Relaxed surfaces of LaPtGa2 (Cmcm)

Miller indices refer to the conventional cell with roughly a = 4.4 Å, b = 10.4 Å, c = 7.0 Å. A slab's termination, or an adsorbate's site, needn't be the most stable one. Unless it was free, the lattice is the bulk crystal's, which may come from another functional.

A (010) slab (12 Ga, 6 La and 6 Pt atoms), relaxed in r2SCAN:
24
Lattice="4.3302 0 0 0 6.8847 0 0 0 30.7455" pbc="T T F"
La 0 5.164 8.048
Ga 2.165 0.417 8.746
Ga 2.165 3.026 8.746
Pt 0 1.721 9.393
Pt 2.165 5.164 10.372
Ga 0 3.823 10.959
Ga 0 6.504 10.959
La 2.165 1.721 11.845
La 2.165 5.164 13.369
Ga 0 0.398 14.285
Ga 0 3.044 14.285
Pt 2.165 1.721 14.951
Pt 0 5.164 15.795
Ga 2.165 3.841 16.461
Ga 2.165 6.487 16.461
La 0 1.721 17.377
La 0 5.164 18.9
Ga 2.165 0.38 19.786
Ga 2.165 3.062 19.786
Pt 0 1.721 20.373
Pt 2.165 5.164 21.352
Ga 0 3.859 22
Ga 0 6.468 22
La 2.165 1.721 22.698

A (021) slab (12 Ga, 6 La and 6 Pt atoms), relaxed in r2SCAN:
24
Lattice="4.3302 0 0 2.1651 8.8385 0 0 0 27.619" pbc="T T F"
La 4.326 2.777 7.938
Ga 2.162 0.429 8.315
Ga 2.159 5.252 8.682
Pt 2.161 7.96 8.86
Ga 4.325 6.901 9.675
Pt 4.331 4.45 10.296
Ga 2.165 3.021 10.497
La 4.33 0.78 11.18
La 2.165 5.989 12.03
Ga 4.331 3.752 12.813
Pt 2.166 2.314 13.077
Ga 4.331 8.525 13.209
Ga 4.33 1.603 14.41
Pt 2.165 7.814 14.542
Ga 4.329 6.377 14.806
La 2.166 4.139 15.589
La 2.165 0.51 16.439
Ga 2.165 7.107 17.122
Pt 4.329 5.679 17.323
Ga 4.335 3.227 17.944
Pt 2.169 2.169 18.759
Ga 2.171 4.876 18.937
Ga 4.333 0.861 19.305
La 4.334 7.351 19.681

A (170) slab (32 Ga, 16 La and 16 Pt atoms), relaxed in r2SCAN:
64
Lattice="6.8847 0 0 0 16.1373 0 0 0 27.5957" pbc="T T F"
Ga 3.768 1.357 8.142
Ga 6.56 1.357 8.142
La 1.721 3.703 8.053
Pt 5.164 15.351 8.393
La 5.164 12.313 9.333
Pt 5.164 3.212 9.372
Ga 3.847 5.484 9.436
Ga 6.48 5.484 9.436
Ga 0.456 14.583 9.376
Ga 2.987 14.583 9.376
Pt 1.721 0.731 9.54
La 1.721 7.742 9.525
Ga 0.406 2.66 10.792
Ga 3.037 2.66 10.792
Pt 5.164 7.285 10.809
Ga 3.846 9.571 10.807
Ga 6.481 9.571 10.807
La 1.721 11.916 10.768
La 5.164 0.326 10.977
Pt 1.721 4.896 11.029
Pt 5.164 11.445 12.152
La 5.164 4.383 12.33
Ga 0.388 6.746 12.291
Ga 3.054 6.746 12.291
Ga 3.822 13.676 12.318
Ga 6.506 13.676 12.318
Pt 1.721 9.008 12.378
La 1.721 16.02 12.404
Ga 0.39 10.914 13.575
Ga 3.052 10.914 13.575
La 5.164 8.581 13.731
Pt 1.721 13.161 13.792
Pt 5.164 15.437 13.804
La 1.721 3.879 13.865
Ga 3.832 1.546 14.021
Ga 6.495 1.546 14.021
Pt 5.164 3.451 15.217
La 5.164 12.577 15.191
Ga 3.83 5.714 15.305
Ga 6.497 5.714 15.305
La 1.721 8.077 15.265
Ga 0.379 14.921 15.278
Ga 3.063 14.921 15.278
Pt 1.721 1.015 15.444
Pt 5.164 7.564 16.567
La 1.721 12.134 16.618
La 5.164 0.543 16.827
Ga 0.404 2.889 16.789
Ga 3.038 2.889 16.789
Pt 1.721 5.175 16.786
Ga 3.848 9.799 16.803
Ga 6.479 9.799 16.803
La 5.164 4.718 18.071
Pt 5.164 11.728 18.055
Ga 0.405 6.976 18.16
Ga 3.037 6.976 18.16
Pt 1.721 9.247 18.224
Ga 3.898 14.014 18.219
Ga 6.429 14.014 18.219
La 1.721 0.146 18.263
Pt 1.721 13.246 19.202
La 5.164 8.756 19.542
Ga 0.325 11.103 19.454
Ga 3.117 11.103 19.454
